Relaxed structures from a DFT study of Nb at the coincidence interface of Mo(110) with β-Si3N4(0001)

They can include metastable forms and reference structures, such as a clean host or a free molecule. Learned potentials proposed many of the starting structures, and made any amorphous part.

A periodic cell (Mo89N64NbSi48), relaxed in r2SCAN with the first 43 atoms held:
202
Lattice="0 7.7175 0 -13.6428 0 0 -1.589 -1.1952 25.0863" pbc="T T T"
Mo -8.42 0.877 0.298
Mo -11.044 1.123 0.42
Mo -5.679 1.087 0.377
Mo -12.134 3.573 0.398
Mo -6.43 3.648 0.365
Mo -1.152 3.65 0.389
Mo -9.145 3.692 0.401
Mo -12.894 6.326 0.419
Mo -1.97 6.362 0.403
Mo -0.095 1.065 0.539
Mo -3.803 3.901 0.468
Mo -4.747 6.328 0.488
Mo -2.956 1.171 0.599
Mo -10.226 6.048 0.669
Mo -7.429 6.262 0.733
N -11.529 1.501 22.033
N -2.222 1.028 22.066
N -6.637 1.457 22.091
Si -14.833 2.458 22.116
N -9.056 4.964 22.099
N -4.761 5.199 22.065
N -13.46 5.405 22.12
Si -10.848 -0.092 22.189
Si -8.401 1.648 22.213
Si -4.013 3.615 22.18
N -2.261 3.849 22.215
Si -1.586 5.47 22.223
Si -7.99 6.339 22.232
N -9.079 0.025 22.329
N -4.514 -0.034 23.431
Si -12.052 2.371 23.426
N -13.751 2.521 23.428
Si -2.784 0.249 23.51
Si -5.623 1.343 23.496
Si -12.49 5.491 23.542
Si -5.175 6.053 23.508
N -11.491 -0.788 23.635
N -8.998 2.539 23.582
N -4.45 2.666 23.573
N -11.335 4.028 23.596
Si -9.538 4.213 23.588
N -6.906 6.341 23.62
N -2.11 6.243 23.74
Mo -10.156 2.354 2.574
Mo -7.41 2.399 2.602
Mo -0.171 4.972 2.601
Mo -11.984 7.513 2.641
Mo -6.501 -0.107 2.716
Mo -12.903 2.39 2.695
Mo -4.704 2.437 2.67
Mo -1.974 2.442 2.656
Mo -11.08 4.908 2.682
Mo -8.313 4.922 2.743
Mo -5.595 4.965 2.722
Mo -2.883 5.009 2.674
Mo -9.249 7.546 2.682
Mo -1.072 7.535 2.668
Mo -3.811 7.554 2.679
Mo -13.804 1.112 4.884
Mo -11.071 1.098 4.893
Mo -8.357 1.107 4.88
Mo -5.607 1.118 4.891
Mo -2.88 1.115 4.902
Mo -11.991 3.661 4.888
Mo -9.253 3.661 4.888
Mo -6.515 3.674 4.907
Mo -3.78 3.691 4.906
Mo -1.066 3.696 4.899
Mo -12.891 6.248 4.884
Mo -10.175 6.247 4.893
Mo -7.435 6.254 4.916
Mo -4.708 6.253 4.913
Mo -1.974 6.26 4.906
Mo -11.991 -0.18 7.115
Mo -9.248 -0.174 7.112
Mo -6.523 -0.172 7.131
Mo -3.783 -0.177 7.14
Mo -1.068 -0.172 7.127
Mo -12.896 2.399 7.118
Mo -10.164 2.389 7.103
Mo -7.422 2.408 7.115
Mo -4.69 2.403 7.116
Mo -1.977 2.403 7.129
Mo -13.803 4.965 7.139
Mo -11.08 4.959 7.117
Mo -8.356 4.97 7.107
Mo -5.594 4.977 7.134
Mo -2.876 4.981 7.142
Mo -11.081 1.122 9.318
Mo -8.336 1.113 9.317
Mo -5.629 1.057 9.304
Mo -9.254 3.671 9.326
Mo -6.542 3.69 9.282
Mo -10.165 6.225 9.341
Mo -12.886 6.254 9.328
Mo -2.889 1.093 9.357
Mo -13.829 1.161 9.359
Mo -11.959 3.661 9.372
Mo -3.785 3.698 9.376
Mo -1.074 3.698 9.375
Mo -7.419 6.23 9.354
Mo -4.716 6.259 9.393
Mo -1.993 6.269 9.404
Mo -9.199 -0.15 11.404
Mo -4.738 2.413 11.37
Mo -1.043 -0.175 11.541
Mo -12.024 -0.148 11.466
Mo -7.404 2.419 11.488
Mo -13.609 4.968 11.492
Mo -6.491 -0.064 11.619
Mo -10.205 2.33 11.583
Mo -12.896 2.359 11.586
Mo -8.368 4.838 11.559
Mo -10.99 5.032 11.574
Mo -2.829 4.987 11.645
Mo -3.79 -0.052 11.71
Mo -2.062 2.279 11.717
Nb -5.649 4.998 11.713
N -2.361 0.669 13.127
N -11.552 1.413 13.349
N -2.359 3.646 13.356
N -6.793 1.33 13.458
Si -4.099 3.512 13.512
N -9.132 4.98 13.534
N -4.665 5.185 13.544
Si -1.335 6.116 13.47
Si -10.9 -0.301 13.573
Si -8.528 1.593 13.58
Si -14.304 3.354 13.593
Si -8.01 6.328 13.58
N -9.167 -0.046 13.658
N -13.661 5.003 13.787
N -4.599 0.016 14.738
Si -2.843 0.255 14.802
Si -5.703 1.398 14.84
N -11.364 3.85 14.846
Si -12.043 2.224 14.854
Si -9.615 4.072 14.908
Si -5.249 6.103 14.889
N -13.784 2.465 14.977
N -8.92 2.473 15.015
N -4.611 2.765 14.983
Si -12.438 5.214 15.013
N -7.008 6.266 14.999
N -2.033 6.439 14.997
N -11.453 6.656 15.025
N -2.326 1.085 16.282
N -11.592 1.398 16.338
N -6.631 1.429 16.35
Si -1.228 2.456 16.331
N -2.276 3.88 16.283
Si -10.859 -0.199 16.425
N -9.101 -0.011 16.403
Si -8.387 1.605 16.419
Si -4.044 3.669 16.363
N -9.116 4.897 16.382
N -13.433 5.297 16.446
N -4.773 5.277 16.36
Si -1.552 5.488 16.378
Si -8.042 6.292 16.415
N -4.568 0.015 17.745
Si -2.81 0.213 17.745
Si -5.616 1.433 17.776
Si -12.114 2.267 17.763
N -13.885 2.409 17.78
N -4.55 2.84 17.809
N -11.392 3.877 17.799
Si -9.626 4.063 17.822
Si -5.283 6.119 17.796
N -7.049 6.281 17.849
N -2.05 6.336 17.819
N -8.867 2.47 17.851
Si -12.436 5.298 17.862
N -11.37 6.704 17.872
N -2.288 1.032 19.202
N -11.605 1.439 19.212
N -6.6 1.463 19.23
Si -1.229 2.446 19.219
N -2.273 3.868 19.24
N -4.795 5.263 19.233
Si -10.843 -0.152 19.293
N -9.084 0.023 19.323
Si -8.364 1.633 19.293
Si -4.033 3.671 19.256
N -9.103 4.909 19.257
N -13.435 5.345 19.287
Si -1.565 5.482 19.277
Si -8.039 6.317 19.299
Si -2.8 0.191 20.648
Si -12.103 2.321 20.625
N -13.868 2.449 20.642
N -11.36 -0.964 20.748
N -4.562 0.004 20.679
Si -5.607 1.427 20.665
N -8.863 2.483 20.73
N -4.522 2.812 20.693
N -11.384 3.931 20.716
Si -9.606 4.087 20.706
Si -12.429 5.352 20.709
Si -5.28 6.106 20.674
N -7.038 6.311 20.733
N -2.075 6.306 20.732

A periodic cell (Mo89N64NbSi48), relaxed in r2SCAN with the first 43 atoms held:
202
Lattice="0 7.7175 0 -13.6428 0 0 -1.589 -1.1952 25.0863" pbc="T T T"
Mo -8.42 0.877 0.298
Mo -11.044 1.123 0.42
Mo -5.679 1.087 0.377
Mo -12.134 3.573 0.398
Mo -6.43 3.648 0.365
Mo -1.152 3.65 0.389
Mo -9.145 3.692 0.401
Mo -12.894 6.326 0.419
Mo -1.97 6.362 0.403
Mo -0.095 1.065 0.539
Mo -3.803 3.901 0.468
Mo -4.747 6.328 0.488
Mo -2.956 1.171 0.599
Mo -10.226 6.048 0.669
Mo -7.429 6.262 0.733
N -11.529 1.501 22.033
N -2.222 1.028 22.066
N -6.637 1.457 22.091
Si -14.833 2.458 22.116
N -9.056 4.964 22.099
N -4.761 5.199 22.065
N -13.46 5.405 22.12
Si -10.848 -0.092 22.189
Si -8.401 1.648 22.213
Si -4.013 3.615 22.18
N -2.261 3.849 22.215
Si -1.586 5.47 22.223
Si -7.99 6.339 22.232
N -9.079 0.025 22.329
N -4.514 -0.034 23.431
Si -12.052 2.371 23.426
N -13.751 2.521 23.428
Si -2.784 0.249 23.51
Si -5.623 1.343 23.496
Si -12.49 5.491 23.542
Si -5.175 6.053 23.508
N -11.491 -0.788 23.635
N -8.998 2.539 23.582
N -4.45 2.666 23.573
N -11.335 4.028 23.596
Si -9.538 4.213 23.588
N -6.906 6.341 23.62
N -2.11 6.243 23.74
Mo -10.157 2.354 2.576
Mo -7.412 2.399 2.601
Mo -0.173 4.973 2.601
Mo -11.986 7.514 2.643
Mo -6.504 -0.109 2.719
Mo -12.906 2.391 2.696
Mo -4.707 2.437 2.673
Mo -1.976 2.444 2.657
Mo -11.082 4.908 2.682
Mo -8.316 4.922 2.744
Mo -5.597 4.965 2.721
Mo -2.887 5.01 2.675
Mo -9.251 7.547 2.681
Mo -1.075 7.536 2.668
Mo -3.813 7.554 2.678
Mo -13.809 1.114 4.887
Mo -11.076 1.098 4.894
Mo -8.359 1.106 4.884
Mo -5.61 1.119 4.887
Mo -2.886 1.116 4.905
Mo -11.996 3.662 4.889
Mo -9.257 3.661 4.888
Mo -6.519 3.673 4.909
Mo -3.784 3.691 4.907
Mo -1.073 3.697 4.901
Mo -12.897 6.249 4.883
Mo -10.177 6.247 4.898
Mo -7.436 6.254 4.916
Mo -4.712 6.253 4.914
Mo -1.978 6.262 4.905
Mo -11.996 -0.176 7.117
Mo -9.253 -0.177 7.108
Mo -6.524 -0.176 7.141
Mo -3.789 -0.172 7.138
Mo -1.076 -0.17 7.128
Mo -12.907 2.402 7.115
Mo -10.167 2.39 7.103
Mo -7.423 2.401 7.114
Mo -4.698 2.404 7.121
Mo -1.985 2.408 7.132
Mo -13.812 4.968 7.141
Mo -11.089 4.961 7.116
Mo -8.356 4.964 7.115
Mo -5.598 4.974 7.14
Mo -2.887 4.987 7.15
Mo -11.092 1.12 9.308
Mo -8.343 1.122 9.325
Mo -5.633 1.053 9.316
Mo -9.251 3.683 9.319
Mo -6.535 3.696 9.293
Mo -10.168 6.23 9.337
Mo -7.426 6.238 9.341
Mo -12.895 6.253 9.326
Mo -2.903 1.09 9.365
Mo -13.841 1.156 9.352
Mo -11.964 3.662 9.371
Mo -3.79 3.695 9.386
Mo -1.09 3.702 9.377
Mo -4.729 6.243 9.426
Mo -2.007 6.265 9.414
Mo -9.182 -0.157 11.398
Mo -4.759 2.419 11.366
Mo -1.055 -0.187 11.541
Mo -12.031 -0.146 11.457
Mo -7.41 2.412 11.512
Mo -8.31 4.851 11.537
Mo -13.612 4.972 11.491
Mo -6.482 -0.088 11.625
Mo -12.954 2.35 11.576
Mo -5.669 5.042 11.646
Mo -10.99 5.06 11.574
Mo -3.799 -0.066 11.749
Mo -2.073 2.272 11.722
Nb -10.222 2.371 11.653
Mo -2.874 4.992 11.662
N -2.355 0.67 13.134
N -11.548 1.411 13.361
N -2.365 3.638 13.362
N -6.758 1.308 13.459
Si -4.111 3.506 13.5
N -9.153 4.965 13.512
N -4.665 5.175 13.5
Si -1.347 6.095 13.467
Si -10.901 -0.303 13.568
Si -8.48 1.572 13.61
Si -14.309 3.347 13.595
Si -8.021 6.312 13.57
N -9.165 -0.05 13.662
N -13.662 4.995 13.787
N -4.588 0.001 14.728
Si -2.833 0.247 14.807
Si -5.685 1.385 14.846
N -11.359 3.841 14.846
Si -12.045 2.216 14.859
Si -9.609 4.064 14.905
Si -5.248 6.086 14.861
N -13.784 2.46 14.98
N -8.899 2.469 15.025
N -4.609 2.76 14.98
Si -12.435 5.208 15.01
N -7.009 6.25 14.983
N -2.027 6.431 14.999
N -11.449 6.65 15.023
N -2.322 1.079 16.284
N -11.588 1.393 16.341
Si -1.225 2.452 16.334
N -2.272 3.875 16.286
N -4.771 5.271 16.343
Si -10.855 -0.205 16.424
N -9.095 -0.017 16.404
N -6.622 1.415 16.352
Si -8.379 1.598 16.429
Si -4.04 3.663 16.358
N -9.113 4.893 16.377
N -13.428 5.291 16.446
Si -1.546 5.482 16.38
Si -8.036 6.285 16.407
N -4.562 0.009 17.741
Si -2.805 0.207 17.746
Si -5.61 1.427 17.778
Si -12.11 2.263 17.764
N -13.881 2.405 17.781
N -4.547 2.837 17.807
N -11.387 3.873 17.798
Si -9.622 4.06 17.819
Si -5.278 6.113 17.785
N -7.044 6.275 17.842
N -2.046 6.331 17.819
N -8.861 2.468 17.854
Si -12.431 5.294 17.862
N -11.366 6.7 17.872
N -2.285 1.029 19.203
N -11.602 1.436 19.213
N -6.596 1.459 19.231
Si -1.227 2.443 19.22
N -2.27 3.865 19.24
N -4.792 5.26 19.226
Si -10.839 -0.155 19.293
N -9.08 0.021 19.322
Si -8.36 1.63 19.296
Si -4.03 3.668 19.254
N -9.1 4.907 19.254
N -13.432 5.342 19.287
Si -1.562 5.479 19.278
Si -8.034 6.314 19.295
Si -2.799 0.19 20.649
Si -12.101 2.32 20.625
N -13.866 2.448 20.642
N -11.358 -0.965 20.748
N -4.56 0.002 20.678
Si -5.605 1.426 20.666
N -8.862 2.482 20.73
N -4.52 2.811 20.693
N -11.382 3.931 20.715
Si -9.604 4.087 20.705
Si -12.427 5.351 20.71
Si -5.278 6.103 20.67
N -7.036 6.309 20.731
N -2.073 6.304 20.731

A periodic cell (Mo89N64NbSi48), relaxed in r2SCAN with the first 43 atoms held:
202
Lattice="0 7.7175 0 -13.6428 0 0 -1.589 -1.1952 25.0863" pbc="T T T"
Mo -8.42 0.877 0.298
Mo -11.044 1.123 0.42
Mo -5.679 1.087 0.377
Mo -12.134 3.573 0.398
Mo -6.43 3.648 0.365
Mo -1.152 3.65 0.389
Mo -9.145 3.692 0.401
Mo -12.894 6.326 0.419
Mo -1.97 6.362 0.403
Mo -0.095 1.065 0.539
Mo -3.803 3.901 0.468
Mo -4.747 6.328 0.488
Mo -2.956 1.171 0.599
Mo -10.226 6.048 0.669
Mo -7.429 6.262 0.733
N -11.529 1.501 22.033
N -2.222 1.028 22.066
N -6.637 1.457 22.091
Si -14.833 2.458 22.116
N -9.056 4.964 22.099
N -4.761 5.199 22.065
N -13.46 5.405 22.12
Si -10.848 -0.092 22.189
Si -8.401 1.648 22.213
Si -4.013 3.615 22.18
N -2.261 3.849 22.215
Si -1.586 5.47 22.223
Si -7.99 6.339 22.232
N -9.079 0.025 22.329
N -4.514 -0.034 23.431
Si -12.052 2.371 23.426
N -13.751 2.521 23.428
Si -2.784 0.249 23.51
Si -5.623 1.343 23.496
Si -12.49 5.491 23.542
Si -5.175 6.053 23.508
N -11.491 -0.788 23.635
N -8.998 2.539 23.582
N -4.45 2.666 23.573
N -11.335 4.028 23.596
Si -9.538 4.213 23.588
N -6.906 6.341 23.62
N -2.11 6.243 23.74
Mo -10.151 2.355 2.576
Mo -7.408 2.4 2.6
Mo -0.165 4.975 2.601
Mo -11.978 7.515 2.642
Mo -6.498 -0.107 2.717
Mo -12.899 2.391 2.695
Mo -4.701 2.438 2.672
Mo -1.968 2.445 2.654
Mo -11.076 4.908 2.683
Mo -8.31 4.923 2.744
Mo -5.592 4.967 2.721
Mo -2.879 5.01 2.674
Mo -9.246 7.547 2.681
Mo -1.067 7.536 2.67
Mo -3.806 7.555 2.678
Mo -13.795 1.113 4.884
Mo -11.064 1.099 4.895
Mo -8.349 1.109 4.884
Mo -5.6 1.121 4.887
Mo -2.873 1.116 4.904
Mo -11.982 3.663 4.89
Mo -9.246 3.663 4.888
Mo -6.509 3.675 4.909
Mo -3.771 3.694 4.902
Mo -1.058 3.697 4.9
Mo -12.882 6.249 4.885
Mo -10.164 6.25 4.898
Mo -7.427 6.257 4.918
Mo -4.701 6.255 4.911
Mo -1.963 6.262 4.903
Mo -11.977 -0.175 7.118
Mo -9.239 -0.171 7.115
Mo -6.508 -0.172 7.137
Mo -3.768 -0.169 7.128
Mo -1.053 -0.169 7.127
Mo -12.883 2.403 7.121
Mo -10.151 2.395 7.109
Mo -7.415 2.409 7.11
Mo -4.681 2.404 7.117
Mo -1.964 2.407 7.126
Mo -13.788 4.968 7.139
Mo -11.068 4.963 7.12
Mo -8.341 4.975 7.115
Mo -5.582 4.977 7.133
Mo -2.866 4.986 7.142
Mo -11.067 1.13 9.322
Mo -8.317 1.118 9.326
Mo -5.608 1.064 9.301
Mo -2.876 1.094 9.35
Mo -9.239 3.678 9.329
Mo -6.527 3.693 9.277
Mo -12.867 6.256 9.331
Mo -13.813 1.165 9.358
Mo -11.945 3.664 9.379
Mo -3.762 3.705 9.363
Mo -1.062 3.705 9.379
Mo -10.148 6.226 9.351
Mo -7.406 6.235 9.354
Mo -4.713 6.241 9.415
Mo -1.975 6.269 9.396
Mo -4.726 2.457 11.342
Mo -9.186 -0.145 11.415
Mo -1.028 -0.172 11.542
Mo -12.013 -0.141 11.463
Mo -7.399 2.424 11.493
Mo -13.59 4.972 11.497
Mo -10.19 2.343 11.59
Mo -12.89 2.367 11.586
Mo -8.298 4.845 11.556
Mo -10.953 5.036 11.601
Mo -5.636 4.981 11.641
Mo -2.834 5 11.643
Nb -6.459 -0.07 11.699
Mo -3.728 -0.049 11.667
Mo -2.054 2.292 11.72
N -2.352 0.679 13.13
N -11.564 1.42 13.346
N -2.372 3.657 13.36
N -6.807 1.328 13.48
Si -4.117 3.52 13.498
N -9.185 4.967 13.517
N -4.698 5.188 13.501
Si -1.354 6.107 13.465
Si -10.92 -0.299 13.578
Si -8.541 1.598 13.584
Si -14.317 3.361 13.598
Si -8.074 6.311 13.602
N -9.192 -0.039 13.677
N -13.67 5.007 13.789
N -4.618 0.011 14.728
Si -2.855 0.253 14.796
Si -5.713 1.401 14.848
Si -12.057 2.223 14.856
N -11.383 3.848 14.856
Si -9.636 4.065 14.912
Si -5.271 6.093 14.869
N -13.797 2.465 14.977
N -8.931 2.474 15.022
N -4.623 2.77 14.974
Si -12.452 5.215 15.018
N -7.034 6.252 14.993
N -2.048 6.436 14.995
N -11.468 6.657 15.029
N -2.339 1.083 16.279
N -11.602 1.398 16.338
Si -1.24 2.454 16.331
N -2.286 3.879 16.284
N -4.786 5.276 16.345
Si -10.87 -0.199 16.428
N -9.111 -0.011 16.41
N -6.64 1.428 16.356
Si -8.397 1.606 16.423
Si -4.054 3.668 16.357
N -9.131 4.898 16.381
N -13.446 5.297 16.45
Si -1.564 5.488 16.378
Si -8.054 6.29 16.42
N -4.576 0.014 17.741
Si -2.818 0.212 17.744
Si -5.623 1.432 17.778
Si -12.123 2.266 17.763
N -13.894 2.406 17.778
N -4.558 2.841 17.806
N -11.401 3.877 17.802
Si -9.635 4.063 17.823
Si -5.29 6.118 17.787
N -7.055 6.278 17.847
N -2.06 6.335 17.819
N -8.874 2.471 17.854
Si -12.445 5.298 17.863
N -11.378 6.703 17.874
N -2.294 1.031 19.201
N -11.61 1.439 19.211
N -6.604 1.463 19.233
Si -1.235 2.445 19.219
N -2.278 3.867 19.239
N -4.799 5.262 19.226
Si -10.847 -0.152 19.294
N -9.088 0.023 19.324
Si -8.368 1.633 19.295
Si -4.037 3.67 19.253
N -9.108 4.909 19.257
N -13.441 5.345 19.29
Si -1.57 5.482 19.278
Si -8.043 6.317 19.3
Si -2.803 0.191 20.649
Si -12.105 2.32 20.625
N -13.87 2.448 20.64
N -11.362 -0.964 20.748
N -4.564 0.003 20.678
Si -5.609 1.427 20.665
N -8.866 2.483 20.731
N -4.524 2.813 20.692
N -11.386 3.931 20.716
Si -9.609 4.087 20.707
Si -12.431 5.352 20.709
Si -5.281 6.105 20.671
N -7.04 6.31 20.732
N -2.078 6.306 20.733

A slab (Mo89N64NbSi48), relaxed in r2SCAN with the first 43 atoms held:
202
Lattice="0 7.7175 0 -13.6428 0 0 0 0 36.51" pbc="T T F"
N -2.222 1.028 15.489
N -11.529 1.501 15.456
N -6.637 1.457 15.515
Si -1.19 2.458 15.539
N -9.056 4.964 15.523
N -4.761 5.199 15.489
N -13.46 5.405 15.544
Si -8.401 1.648 15.637
Si -4.013 3.615 15.604
N -2.261 3.849 15.639
Si -1.586 5.47 15.646
Si -10.848 7.625 15.613
Si -7.99 6.339 15.655
N -9.079 0.025 15.752
Si -12.052 2.371 16.849
Si -2.784 0.249 16.934
Si -5.623 1.343 16.92
N -0.108 2.521 16.851
Si -5.175 6.053 16.932
N -4.514 7.683 16.855
N -8.998 2.539 17.006
N -4.45 2.666 16.996
N -11.335 4.028 17.02
Si -9.538 4.213 17.011
Si -12.49 5.491 16.966
N -6.906 6.341 17.044
N -11.491 6.929 17.059
N -2.11 6.243 17.164
Mo -10.009 7.399 18.808
Mo -0.08 2.378 18.908
Mo -10.734 2.497 18.911
Mo -8.019 2.453 18.875
Mo -2.741 2.455 18.899
Mo -0.84 5.131 18.929
Mo -3.559 5.167 18.913
Mo -12.633 7.645 18.93
Mo -7.268 7.608 18.887
Mo -5.392 2.706 18.978
Mo -6.336 5.132 18.998
Mo -1.684 7.586 19.049
Mo -4.545 7.692 19.109
Mo -11.815 4.852 19.179
Mo -9.018 5.067 19.243
N -2.412 3.794 6.498
N -9.099 0.029 6.715
N -1.872 0.233 6.812
N -11.559 1.437 6.896
N -6.641 1.446 6.904
N -9.151 4.947 6.909
N -4.889 5.223 6.894
Si -10.787 0.058 7.146
Si -8.219 1.484 7.146
Si -3.955 3.921 7.08
N -0.087 5.213 7.132
Si -8.27 6.264 7.152
Si -1.347 6.435 7.176
Si -0.994 3.718 7.254
N -4.594 0.027 8.237
Si -5.61 1.453 8.238
Si -12.101 2.283 8.24
Si -5.301 6.112 8.231
Si -2.849 0.132 8.271
N -0.219 2.624 8.313
N -4.471 2.808 8.324
N -11.402 3.898 8.257
Si -9.633 4.082 8.264
N -8.934 2.447 8.365
Si -12.442 5.278 8.38
N -7.089 6.366 8.373
N -11.388 6.698 8.351
N -2.235 6.224 8.601
N -2.278 1.005 9.724
Si -1.248 2.401 9.745
N -2.271 3.825 9.748
N -9.126 0.025 9.762
N -11.677 1.431 9.754
N -6.597 1.494 9.771
Si -8.354 1.641 9.829
Si -4.069 3.679 9.782
N -9.122 4.884 9.787
N -4.857 5.259 9.767
N -13.42 5.354 9.85
Si -8.072 6.301 9.834
Si -10.897 7.575 9.833
Si -1.566 5.427 9.914
N -4.568 0.005 11.196
Si -2.808 0.185 11.189
Si -5.608 1.43 11.2
Si -12.132 2.286 11.192
N -0.252 2.418 11.192
N -4.537 2.831 11.229
N -11.397 3.889 11.23
Si -9.634 4.071 11.233
Si -5.298 6.115 11.2
N -8.874 2.477 11.258
Si -12.432 5.311 11.274
N -7.072 6.308 11.257
N -2.06 6.304 11.319
N -11.371 6.725 11.269
N -2.283 1.023 12.636
N -11.61 1.449 12.633
Si -1.236 2.44 12.642
N -4.817 5.254 12.649
N -9.09 0.032 12.726
N -6.601 1.466 12.654
Si -8.361 1.639 12.707
Si -4.038 3.67 12.677
N -2.274 3.861 12.686
N -9.107 4.912 12.674
N -13.427 5.346 12.711
Si -1.56 5.469 12.747
Si -8.047 6.323 12.716
Si -10.847 7.579 12.707
N -4.565 0 14.109
Si -2.805 0.191 14.078
Si -5.609 1.426 14.088
Si -12.103 2.324 14.05
N -8.863 2.484 14.148
N -0.224 2.45 14.063
N -4.524 2.81 14.117
N -11.38 3.932 14.145
Si -9.605 4.088 14.127
Si -12.423 5.352 14.133
Si -5.284 6.102 14.092
N -7.044 6.315 14.151
N -2.078 6.306 14.179
N -11.358 6.758 14.163
Mo -11.741 1.158 21.084
Mo -9.003 1.203 21.11
Mo -1.759 3.777 21.106
Mo -13.569 6.319 21.148
Mo -6.293 1.242 21.183
Mo -3.562 1.246 21.163
Mo -0.846 1.194 21.206
Mo -12.668 3.711 21.193
Mo -7.188 3.771 21.233
Mo -4.474 3.815 21.183
Mo -10.839 6.348 21.191
Mo -2.661 6.34 21.178
Mo -8.092 6.414 21.231
Mo -5.403 6.361 21.188
Mo -9.901 3.726 21.251
Mo -13.572 2.467 23.393
Mo -10.837 2.471 23.403
Mo -8.104 2.48 23.419
Mo -5.371 2.495 23.412
Mo -2.654 2.502 23.4
Mo -11.757 5.056 23.408
Mo -9.025 5.066 23.432
Mo -6.296 5.061 23.422
Mo -3.563 5.069 23.402
Mo -0.833 5.054 23.392
Mo -12.652 7.621 23.404
Mo -9.941 7.637 23.397
Mo -7.202 7.644 23.402
Mo -4.471 7.642 23.415
Mo -1.748 7.634 23.393
Mo -11.752 1.199 25.625
Mo -9.016 1.205 25.644
Mo -6.291 1.209 25.642
Mo -3.561 1.203 25.634
Mo -0.834 1.203 25.621
Mo -12.657 3.772 25.628
Mo -9.931 3.773 25.631
Mo -7.197 3.78 25.648
Mo -4.469 3.78 25.642
Mo -1.745 3.773 25.628
Mo -13.571 6.346 25.626
Mo -10.839 6.35 25.639
Mo -2.65 6.348 25.633
Mo -8.113 6.354 25.646
Mo -5.38 6.357 25.641
Mo -13.568 2.492 27.866
Mo -10.84 2.489 27.875
Mo -8.118 2.487 27.872
Mo -5.378 2.49 27.877
Mo -2.645 2.494 27.866
Mo -11.751 5.062 27.868
Mo -9.022 5.062 27.879
Mo -6.293 5.057 27.879
Mo -3.569 5.07 27.885
Mo -0.831 5.062 27.866
Mo -12.659 7.636 27.869
Mo -9.935 7.636 27.87
Mo -7.192 7.63 27.892
Mo -4.469 7.639 27.876
Mo -1.742 7.639 27.871
Mo -11.752 1.202 29.997
Mo -9.03 1.205 30.008
Mo -6.304 1.227 30.006
Mo -3.555 1.211 30.004
Mo -0.828 1.219 29.999
Mo -12.656 3.783 29.999
Mo -9.937 3.765 30
Mo -7.201 3.773 30.003
Mo -4.452 3.756 30.005
Mo -1.731 3.781 30.002
Mo -10.843 6.349 30.002
Mo -8.148 6.343 30.005
Mo -13.566 6.354 29.998
Mo -2.615 6.357 30.002
Nb -5.379 6.35 30.139
